Relaxed structures from a DFT study of AlClI2 adsorbed on Al/Ni-terminated NiAl(110)

They can include metastable forms and reference structures, such as a clean host or a free molecule. Learned potentials proposed many of the starting structures, and made any amorphous part.

A slab (Al33ClI2Ni32), relaxed in rev-vdW-DF2 with the first 32 atoms held:
68
Lattice="9.9787 0 0 -3.3262 9.408 0 0 0 22.5" pbc="T T F"
Ni 0 0 6
Al 2.495 0 6
Ni 4.989 0 6
Al 7.484 0 6
Al -0.832 2.352 6
Ni 1.663 2.352 6
Al 4.158 2.352 6
Ni 6.652 2.352 6
Ni -1.663 4.704 6
Al 0.832 4.704 6
Ni 3.326 4.704 6
Al 5.821 4.704 6
Al -2.495 7.056 6
Ni 0 7.056 6
Al 2.495 7.056 6
Ni 4.989 7.056 6
Al 0.832 1.176 8.037
Ni 3.326 1.176 8.037
Al 5.821 1.176 8.037
Ni 8.316 1.176 8.037
Ni 0 3.528 8.037
Al 2.495 3.528 8.037
Ni 4.989 3.528 8.037
Al 7.484 3.528 8.037
Al -0.832 5.88 8.037
Ni 1.663 5.88 8.037
Al 4.158 5.88 8.037
Ni 6.653 5.88 8.037
Ni -1.663 8.232 8.037
Al 0.832 8.232 8.037
Ni 3.326 8.232 8.037
Al 5.821 8.232 8.037
Ni 5.012 0.025 10.024
Ni 6.66 2.337 10.026
Al 4.168 2.362 10.042
Ni 3.315 4.732 10.045
Al 5.817 4.687 10.033
Ni 5.011 7.049 10.032
Al 2.52 7.074 10.035
Ni -3.315 9.384 10.042
Al 4.172 9.4 10.04
Al -0.813 2.344 10.089
Ni 1.667 2.342 10.072
Al 0.826 4.665 10.066
Ni 8.314 4.67 10.066
Ni 0.031 7.041 10.072
Al -2.469 7.054 10.08
Al -0.824 9.383 10.076
Ni 8.315 1.115 11.971
Ni 3.371 1.197 11.964
Ni 5.014 3.517 11.98
Ni 6.633 5.807 11.954
Ni 1.705 5.876 11.973
Ni 3.367 8.239 11.978
Al 0.861 1.126 12.12
Ni 0.019 3.488 12.121
Al 2.561 3.527 12.13
Al -0.816 5.846 12.069
Ni -1.609 8.205 12.084
Al 5.831 8.203 12.148
Al 0.901 8.251 12.099
Al 5.843 1.171 12.197
Al 7.472 3.477 12.151
Al 4.177 5.869 12.18
Al 1.293 5.721 14.225
I -1.147 7.239 14.632
I 0.207 3.332 14.857
Cl 2.486 6.313 15.882

A slab (Al33ClI2Ni32), relaxed in rev-vdW-DF2 with the first 32 atoms held:
68
Lattice="9.9787 0 0 -3.3262 9.408 0 0 0 22.5" pbc="T T F"
Ni 0 0 6
Al 2.495 0 6
Ni 4.989 0 6
Al 7.484 0 6
Al -0.832 2.352 6
Ni 1.663 2.352 6
Al 4.158 2.352 6
Ni 6.652 2.352 6
Ni -1.663 4.704 6
Al 0.832 4.704 6
Ni 3.326 4.704 6
Al 5.821 4.704 6
Al -2.495 7.056 6
Ni 0 7.056 6
Al 2.495 7.056 6
Ni 4.989 7.056 6
Al 0.832 1.176 8.037
Ni 3.326 1.176 8.037
Al 5.821 1.176 8.037
Ni 8.316 1.176 8.037
Ni 0 3.528 8.037
Al 2.495 3.528 8.037
Ni 4.989 3.528 8.037
Al 7.484 3.528 8.037
Al -0.832 5.88 8.037
Ni 1.663 5.88 8.037
Al 4.158 5.88 8.037
Ni 6.653 5.88 8.037
Ni -1.663 8.232 8.037
Al 0.832 8.232 8.037
Ni 3.326 8.232 8.037
Al 5.821 8.232 8.037
Ni 4.978 0.027 10.045
Ni 6.674 2.344 10.032
Al 4.183 2.369 10.036
Ni -1.651 4.68 10.042
Ni 3.348 4.728 10.024
Al 5.835 4.695 10.04
Ni 4.998 7.041 10.026
Al 2.505 7.065 10.042
Al 4.154 9.391 10.033
Ni 1.695 2.337 10.072
Al -0.806 2.35 10.08
Al 0.839 4.679 10.076
Al -2.476 7.048 10.089
Ni 0.004 7.045 10.072
Al -0.837 9.368 10.066
Ni 6.651 9.374 10.065
Ni 8.297 1.103 11.954
Ni 3.368 1.169 11.974
Ni 5.03 3.533 11.978
Ni 6.652 5.818 11.97
Ni 1.708 5.899 11.964
Ni 3.352 8.22 11.98
Al 0.846 1.142 12.068
Ni 0.055 3.5 12.084
Al 2.565 3.546 12.1
Al 7.495 3.499 12.148
Al -0.801 5.83 12.121
Ni -1.642 8.193 12.122
Al 0.899 8.23 12.13
Al 5.809 8.181 12.149
Al 5.84 1.164 12.18
Al 4.181 5.874 12.197
Al 2.946 0.999 14.224
I 0.521 2.533 14.636
I -1.479 8.025 14.858
Cl 4.149 1.575 15.88

A slab (Al33ClI2Ni32), relaxed in rev-vdW-DF2 with the first 32 atoms held:
68
Lattice="9.9787 0 0 -3.3262 9.408 0 0 0 22.5" pbc="T T F"
Ni 0 0 6
Al 2.495 0 6
Ni 4.989 0 6
Al 7.484 0 6
Al -0.832 2.352 6
Ni 1.663 2.352 6
Al 4.158 2.352 6
Ni 6.652 2.352 6
Ni -1.663 4.704 6
Al 0.832 4.704 6
Ni 3.326 4.704 6
Al 5.821 4.704 6
Al -2.495 7.056 6
Ni 0 7.056 6
Al 2.495 7.056 6
Ni 4.989 7.056 6
Al 0.832 1.176 8.037
Ni 3.326 1.176 8.037
Al 5.821 1.176 8.037
Ni 8.316 1.176 8.037
Ni 0 3.528 8.037
Al 2.495 3.528 8.037
Ni 4.989 3.528 8.037
Al 7.484 3.528 8.037
Al -0.832 5.88 8.037
Ni 1.663 5.88 8.037
Al 4.158 5.88 8.037
Ni 6.653 5.88 8.037
Ni -1.663 8.232 8.037
Al 0.832 8.232 8.037
Ni 3.326 8.232 8.037
Al 5.821 8.232 8.037
Ni 4.983 0.035 10.047
Al -0.827 2.352 10.039
Ni 1.697 2.364 10.045
Al 4.178 2.384 10.018
Al 0.825 4.705 10.05
Al 5.82 4.706 10.049
Ni 8.307 4.698 10.025
Ni 4.98 7.043 10.023
Al 2.487 7.06 10.042
Ni 6.656 2.346 10.056
Ni 3.315 4.706 10.056
Al -2.493 7.063 10.096
Ni -0.017 7.053 10.057
Al -0.854 9.381 10.066
Al 4.156 9.402 10.05
Ni 6.654 9.396 10.058
Ni 3.36 1.229 11.917
Ni 8.32 1.179 11.961
Ni -0.012 3.528 11.962
Ni 4.988 3.535 11.967
Ni 6.623 5.848 11.984
Ni 1.652 5.885 11.969
Ni 3.316 8.223 11.963
Al 0.823 1.208 12.099
Ni -1.678 8.229 12.11
Al 0.85 8.237 12.103
Al 5.784 8.213 12.137
Al 7.484 3.527 12.176
Al -0.844 5.851 12.151
Al 4.146 5.881 12.18
Al 5.835 1.165 12.253
Al 2.468 3.545 12.281
Al 3.404 1.371 14.213
I -1.504 8.702 14.88
Cl 2.501 3.219 15.009
I 5.712 1.006 15.351

A slab (Al33ClI2Ni32), relaxed in rev-vdW-DF2 with the first 32 atoms held:
68
Lattice="9.9787 0 0 -3.3262 9.408 0 0 0 22.5" pbc="T T F"
Ni 0 0 6
Al 2.495 0 6
Ni 4.989 0 6
Al 7.484 0 6
Al -0.832 2.352 6
Ni 1.663 2.352 6
Al 4.158 2.352 6
Ni 6.652 2.352 6
Ni -1.663 4.704 6
Al 0.832 4.704 6
Ni 3.326 4.704 6
Al 5.821 4.704 6
Al -2.495 7.056 6
Ni 0 7.056 6
Al 2.495 7.056 6
Ni 4.989 7.056 6
Al 0.832 1.176 8.037
Ni 3.326 1.176 8.037
Al 5.821 1.176 8.037
Ni 8.316 1.176 8.037
Ni 0 3.528 8.037
Al 2.495 3.528 8.037
Ni 4.989 3.528 8.037
Al 7.484 3.528 8.037
Al -0.832 5.88 8.037
Ni 1.663 5.88 8.037
Al 4.158 5.88 8.037
Ni 6.653 5.88 8.037
Ni -1.663 8.232 8.037
Al 0.832 8.232 8.037
Ni 3.326 8.232 8.037
Al 5.821 8.232 8.037
Ni 0.009 0.014 10.023
Al -0.831 2.35 10.049
Al 4.164 2.352 10.05
Ni 6.661 2.358 10.025
Al 0.812 4.673 10.018
Ni 3.292 4.692 10.044
Al 5.816 4.704 10.039
Ni 0.006 7.021 10.048
Al -0.824 9.404 10.042
Ni 5.006 0.003 10.057
Ni 1.674 2.35 10.055
Ni 8.312 4.711 10.057
Al -2.493 7.063 10.051
Al 2.517 7.083 10.066
Ni 4.988 7.069 10.058
Al 4.156 9.401 10.096
Ni 1.63 5.827 11.918
Ni 3.337 1.172 11.969
Ni 8.345 1.208 11.984
Ni 0.001 3.521 11.967
Ni 5 3.528 11.962
Ni 6.648 5.877 11.961
Ni -1.653 8.242 11.964
Al 4.166 5.848 12.1
Al 0.813 8.227 12.102
Ni 3.341 8.236 12.11
Al 5.857 8.251 12.137
Al 0.844 1.176 12.181
Al 5.834 1.206 12.15
Al 7.484 3.529 12.176
Al 2.521 3.512 12.276
Al -0.847 5.892 12.257
Al 1.59 5.69 14.214
I 3.166 7.772 14.881
Cl 2.487 3.855 15.034
I -0.73 6.059 15.334

A slab (Al33ClI2Ni32), relaxed in rev-vdW-DF2 with the first 32 atoms held:
68
Lattice="9.9787 0 0 -3.3262 9.408 0 0 0 22.5" pbc="T T F"
Ni 0 0 6
Al 2.495 0 6
Ni 4.989 0 6
Al 7.484 0 6
Al -0.832 2.352 6
Ni 1.663 2.352 6
Al 4.158 2.352 6
Ni 6.652 2.352 6
Ni -1.663 4.704 6
Al 0.832 4.704 6
Ni 3.326 4.704 6
Al 5.821 4.704 6
Al -2.495 7.056 6
Ni 0 7.056 6
Al 2.495 7.056 6
Ni 4.989 7.056 6
Al 0.832 1.176 8.037
Ni 3.326 1.176 8.037
Al 5.821 1.176 8.037
Ni 8.316 1.176 8.037
Ni 0 3.528 8.037
Al 2.495 3.528 8.037
Ni 4.989 3.528 8.037
Al 7.484 3.528 8.037
Al -0.832 5.88 8.037
Ni 1.663 5.88 8.037
Al 4.158 5.88 8.037
Ni 6.653 5.88 8.037
Ni -1.663 8.232 8.037
Al 0.832 8.232 8.037
Ni 3.326 8.232 8.037
Al 5.821 8.232 8.037
Al 9.14 2.357 10.048
Ni -1.649 4.713 10.021
Al 0.837 4.706 10.027
Al 2.505 7.047 10.041
Al 7.479 7.048 10.041
Ni -0.009 7.058 10.041
Ni 4.993 7.065 10.022
Al 4.163 9.405 10.028
Al 2.502 0.003 10.051
Ni 4.972 0.008 10.071
Ni 1.677 2.328 10.082
Al 4.15 2.337 10.107
Ni 6.629 2.357 10.057
Ni 3.344 4.684 10.062
Al 5.832 4.713 10.069
Ni -3.312 9.407 10.066
Ni 8.297 1.16 11.954
Ni 0.006 3.564 11.956
Ni 5.036 3.588 12.014
Ni 1.677 5.856 11.958
Ni 6.689 5.913 11.993
Ni -1.653 8.213 11.986
Ni 3.36 8.227 11.962
Ni 3.232 1.02 12.134
Al 5.871 1.132 12.112
Al 7.518 3.549 12.134
Al 2.459 3.554 12.11
Al 4.179 5.91 12.149
Al 0.897 8.154 12.121
Al 0.75 1.212 12.176
Al -0.818 5.883 12.183
Al 5.831 8.223 12.17
Al -1.107 9.006 14.083
I 4.241 2.374 14.254
I 0.388 1.016 15.276
Cl 0.182 8.12 15.54

A slab (Al33ClI2Ni32), relaxed in rev-vdW-DF2 with the first 32 atoms held:
68
Lattice="9.9787 0 0 -3.3262 9.408 0 0 0 22.5" pbc="T T F"
Ni 0 0 6
Al 2.495 0 6
Ni 4.989 0 6
Al 7.484 0 6
Al -0.832 2.352 6
Ni 1.663 2.352 6
Al 4.158 2.352 6
Ni 6.652 2.352 6
Ni -1.663 4.704 6
Al 0.832 4.704 6
Ni 3.326 4.704 6
Al 5.821 4.704 6
Al -2.495 7.056 6
Ni 0 7.056 6
Al 2.495 7.056 6
Ni 4.989 7.056 6
Al 0.832 1.176 8.037
Ni 3.326 1.176 8.037
Al 5.821 1.176 8.037
Ni 8.316 1.176 8.037
Ni 0 3.528 8.037
Al 2.495 3.528 8.037
Ni 4.989 3.528 8.037
Al 7.484 3.528 8.037
Al -0.832 5.88 8.037
Ni 1.663 5.88 8.037
Al 4.158 5.88 8.037
Ni 6.653 5.88 8.037
Ni -1.663 8.232 8.037
Al 0.832 8.232 8.037
Ni 3.326 8.232 8.037
Al 5.821 8.232 8.037
Ni 0.008 0.007 10.021
Al 2.491 0.003 10.028
Al 4.165 2.347 10.047
Al 9.141 2.346 10.041
Ni 6.656 2.368 10.022
Ni -1.658 4.697 10.041
Al 5.821 4.71 10.026
Al 7.472 7.064 10.041
Al 7.489 0.014 10.069
Ni 1.657 2.365 10.066
Al 0.832 4.711 10.051
Ni 3.299 4.71 10.083
Ni 0.014 7.041 10.071
Al 2.483 7.044 10.107
Ni 4.964 7.066 10.062
Ni 1.676 9.388 10.057
Ni 3.317 1.153 11.954
Ni 8.335 1.223 11.993
Ni -0.022 3.531 11.989
Ni 5.021 3.546 11.955
Ni 6.624 5.886 11.957
Ni -1.678 8.262 11.963
Ni 3.366 8.299 12.014
Al 5.829 1.216 12.134
Ni 1.546 5.738 12.134
Al -0.927 5.915 12.122
Al 4.194 5.854 12.111
Al 0.774 8.264 12.112
Al 5.842 8.262 12.149
Al 0.82 1.182 12.17
Al 2.557 3.463 12.176
Al 7.482 3.542 12.184
Al 0.552 4.308 14.087
I 2.487 7.14 14.251
I 2.502 3.051 15.275
Cl -0.707 5.225 15.55
